Relaxed structures: P42/mnm CoF2(100) on P-3m1 CaMg2Bi2(0001)

5 cells of CoF2(100) on 4 of CaMg2Bi2(0001), with [010] along [11-20]; the film is strained by +3.2% and +2.2% in the plane and −4.0% along its normal. The learned potential PET-MAD placed the film on the substrate, for up to three pairs of terminations. DFT then relaxed up to 6 Å on each side of the interface, with the rest of the substrate held and the rest of the film rigid, and the same atoms of each slab alone.

The interface (24 Bi, 12 Ca, 40 Co, 80 F and 24 Mg atoms), relaxed in r2SCAN+rVV10:
180
Lattice="4.7341 0 0 0 16.3994 0 0 0 53.76" pbc="T T F"
Mg 2.366 1.37 6.941
Mg 4.733 5.47 6.941
Mg 2.366 9.57 6.941
Mg 4.733 13.67 6.941
Bi 0.001 2.736 7.56
Bi 2.368 6.836 7.56
Bi 0.001 10.936 7.56
Bi 2.368 15.035 7.56
Ca 0.005 0.002 9.529
Ca 2.372 4.101 9.529
Ca 0.005 8.201 9.529
Ca 2.372 12.301 9.529
Bi 2.367 1.367 11.388
Bi 0 5.466 11.388
Bi 2.367 9.566 11.388
Bi 0 13.666 11.388
Mg 0 2.733 12.381
Mg 2.367 6.833 12.381
Mg 0 10.933 12.381
Mg 2.367 15.033 12.381
Mg 2.367 1.367 14.351
Mg 0 5.466 14.351
Mg 2.367 9.566 14.351
Mg 0 13.666 14.351
Bi 0 2.733 15.344
Bi 2.367 6.833 15.344
Bi 0 10.933 15.344
Bi 2.367 15.033 15.344
Ca 0 0 17.191
Ca 2.367 4.1 17.191
Ca 0 8.2 17.191
Ca 2.367 12.3 17.191
Bi 2.367 1.367 19.039
Bi 0 5.466 19.039
Bi 2.367 9.566 19.039
Bi 0 13.666 19.039
Mg 0 2.733 20.032
Mg 2.367 6.833 20.032
Mg 0 10.933 20.032
Mg 2.367 15.033 20.032
Mg 2.367 1.367 22.001
Mg 0 5.466 22.001
Mg 2.367 9.566 22.001
Mg 0 13.666 22.001
Bi 4.72 2.757 23.02
Bi 2.347 6.824 23.025
Bi 0.007 10.97 22.969
Bi 2.351 15.026 22.982
Ca 4.651 8.306 24.801
Ca 4.664 16.352 24.801
Ca 2.336 4.169 24.918
Ca 2.427 12.365 24.906
Bi 2.192 9.669 26.432
Bi 2.159 1.396 26.497
Bi 0.287 13.789 26.982
Mg 4.512 2.614 27.433
Bi 0.122 5.483 27.355
Mg 2.473 7.117 27.623
Mg 4.448 10.841 27.705
Mg 2.666 15.332 27.81
F 4.599 9.423 29.094
F 3.976 2.5 29.264
F 3.946 11.919 29.315
F 2.731 7.41 29.445
F 3.65 15.811 29.401
Co 4.699 13.967 29.782
Co 0.086 4.332 29.98
Co 4.655 7.539 30.044
Co 0.081 0.949 30.217
Co 0.234 10.715 30.58
F 1.055 15.701 30.763
F 1.052 2.661 30.877
F 1.073 12.503 30.863
F 0.862 5.943 30.96
F 0.943 8.999 31.23
F 3.292 4.32 31.33
F 3.375 14.066 31.386
F 3.326 1.018 31.522
F 3.283 10.769 31.594
F 3.501 7.556 31.754
Co 2.408 2.671 32.317
Co 2.415 5.921 32.306
Co 2.426 12.52 32.324
Co 2.414 15.735 32.258
Co 2.427 9.126 32.483
F 1.417 0.988 33.138
F 1.377 10.88 33.128
F 1.476 4.287 33.182
F 1.486 14.144 33.188
F 1.542 7.495 33.328
F 3.851 2.656 33.685
F 3.837 5.885 33.732
F 3.847 12.494 33.7
F 3.841 15.755 33.674
F 3.845 9.23 33.803
Co 0.03 1.005 34.577
Co 0.03 4.285 34.577
Co 0.03 7.565 34.577
Co 0.03 10.845 34.577
Co 0.03 14.125 34.577
F 0.932 2.648 35.474
F 0.932 5.928 35.474
F 0.932 9.207 35.474
F 0.932 12.487 35.474
F 0.932 15.767 35.474
F 3.302 1.009 35.905
F 3.302 4.288 35.905
F 3.302 7.568 35.905
F 3.302 10.848 35.905
F 3.302 14.128 35.905
Co 2.397 2.645 36.8
Co 2.397 5.925 36.8
Co 2.397 9.205 36.8
Co 2.397 12.485 36.8
Co 2.397 15.765 36.8
F 1.498 1.001 37.701
F 1.498 4.28 37.701
F 1.498 7.56 37.701
F 1.498 10.84 37.701
F 1.498 14.12 37.701
F 3.863 2.642 38.125
F 3.863 5.922 38.125
F 3.863 9.202 38.125
F 3.863 12.482 38.125
F 3.863 15.761 38.125
Co 0.03 1.005 39.023
Co 0.03 4.285 39.023
Co 0.03 7.565 39.023
Co 0.03 10.845 39.023
Co 0.03 14.125 39.023
F 0.932 2.648 39.92
F 0.932 5.928 39.92
F 0.932 9.207 39.92
F 0.932 12.487 39.92
F 0.932 15.767 39.92
F 3.302 1.009 40.351
F 3.302 4.288 40.351
F 3.302 7.568 40.351
F 3.302 10.848 40.351
F 3.302 14.128 40.351
Co 2.397 2.645 41.246
Co 2.397 5.925 41.246
Co 2.397 9.205 41.246
Co 2.397 12.485 41.246
Co 2.397 15.765 41.246
F 1.488 1.003 42.144
F 1.488 4.283 42.144
F 1.488 7.563 42.144
F 1.488 10.843 42.144
F 1.488 14.122 42.144
F 3.855 2.648 42.595
F 3.855 5.928 42.595
F 3.855 9.208 42.595
F 3.855 12.488 42.595
F 3.855 15.768 42.595
Co 0.033 1.007 43.495
Co 0.033 4.287 43.495
Co 0.033 7.566 43.495
Co 0.033 10.846 43.495
Co 0.033 14.126 43.495
F 0.962 2.645 44.384
F 0.962 5.925 44.384
F 0.962 9.205 44.384
F 0.962 12.485 44.384
F 0.962 15.765 44.384
F 3.395 1.012 44.904
F 3.395 4.292 44.904
F 3.395 7.572 44.904
F 3.395 10.852 44.904
F 3.395 14.132 44.904
Co 2.337 2.621 45.8
Co 2.337 5.901 45.8
Co 2.337 9.181 45.8
Co 2.337 12.46 45.8
Co 2.337 15.74 45.8
F 1.8 0.974 46.731
F 1.8 4.254 46.731
F 1.8 7.534 46.731
F 1.8 10.814 46.731
F 1.8 14.094 46.731

The strained slab of P42/mnm CoF2(100) alone (40 Co and 80 F atoms), relaxed in r2SCAN+rVV10:
120
Lattice="4.7341 0 0 0 16.3994 0 0 0 30.72" pbc="T T F"
F 4.111 2.579 6.536
F 4.119 5.862 6.539
F 4.117 9.139 6.544
F 4.119 12.418 6.538
F 4.115 15.697 6.542
Co 4.663 0.957 7.478
Co 4.662 4.235 7.478
Co 4.667 7.516 7.485
Co 4.665 10.796 7.481
Co 4.666 14.074 7.482
F 0.979 2.694 8.372
F 0.982 5.972 8.376
F 0.982 9.257 8.377
F 0.982 12.531 8.376
F 0.982 15.817 8.375
F 3.281 1.05 8.902
F 3.285 4.33 8.907
F 3.287 7.611 8.912
F 3.29 10.89 8.911
F 3.283 14.174 8.905
Co 2.358 2.697 9.79
Co 2.361 5.976 9.792
Co 2.36 9.258 9.794
Co 2.362 12.538 9.792
Co 2.36 15.819 9.793
F 1.454 1.057 10.678
F 1.461 4.337 10.684
F 1.454 7.616 10.675
F 1.456 10.897 10.68
F 1.458 14.178 10.68
F 3.824 2.697 11.14
F 3.832 5.976 11.135
F 3.829 9.257 11.139
F 3.833 12.535 11.136
F 3.827 15.815 11.141
Co 4.725 1.058 12.032
Co 4.725 4.338 12.032
Co 4.725 7.618 12.032
Co 4.725 10.898 12.032
Co 4.725 14.178 12.032
F 0.892 2.701 12.929
F 0.892 5.981 12.929
F 0.892 9.261 12.929
F 0.892 12.54 12.929
F 0.892 15.82 12.929
F 3.263 1.062 13.36
F 3.263 4.342 13.36
F 3.263 7.622 13.36
F 3.263 10.901 13.36
F 3.263 14.181 13.36
Co 2.357 2.698 14.255
Co 2.357 5.978 14.255
Co 2.357 9.258 14.255
Co 2.357 12.538 14.255
Co 2.357 15.818 14.255
F 1.458 1.054 15.155
F 1.458 4.334 15.155
F 1.458 7.614 15.155
F 1.458 10.893 15.155
F 1.458 14.173 15.155
F 3.823 2.695 15.579
F 3.823 5.975 15.579
F 3.823 9.255 15.579
F 3.823 12.535 15.579
F 3.823 15.815 15.579
Co 4.725 1.058 16.478
Co 4.725 4.338 16.478
Co 4.725 7.618 16.478
Co 4.725 10.898 16.478
Co 4.725 14.178 16.478
F 0.892 2.701 17.375
F 0.892 5.981 17.375
F 0.892 9.261 17.375
F 0.892 12.54 17.375
F 0.892 15.82 17.375
F 3.263 1.062 17.806
F 3.263 4.342 17.806
F 3.263 7.622 17.806
F 3.263 10.901 17.806
F 3.263 14.181 17.806
Co 2.357 2.698 18.701
Co 2.357 5.978 18.701
Co 2.357 9.258 18.701
Co 2.357 12.538 18.701
Co 2.357 15.818 18.701
F 1.448 1.056 19.598
F 1.448 4.336 19.598
F 1.448 7.616 19.598
F 1.448 10.896 19.598
F 1.448 14.175 19.598
F 3.815 2.701 20.05
F 3.815 5.981 20.05
F 3.815 9.261 20.05
F 3.815 12.541 20.05
F 3.815 15.821 20.05
Co 4.727 1.06 20.95
Co 4.727 4.34 20.95
Co 4.727 7.62 20.95
Co 4.727 10.899 20.95
Co 4.727 14.179 20.95
F 0.922 2.698 21.839
F 0.922 5.978 21.839
F 0.922 9.258 21.839
F 0.922 12.538 21.839
F 0.922 15.818 21.839
F 3.355 1.065 22.359
F 3.355 4.345 22.359
F 3.355 7.625 22.359
F 3.355 10.905 22.359
F 3.355 14.185 22.359
Co 2.297 2.674 23.254
Co 2.297 5.954 23.254
Co 2.297 9.234 23.254
Co 2.297 12.514 23.254
Co 2.297 15.793 23.254
F 1.76 1.027 24.186
F 1.76 4.307 24.186
F 1.76 7.587 24.186
F 1.76 10.867 24.186
F 1.76 14.147 24.186
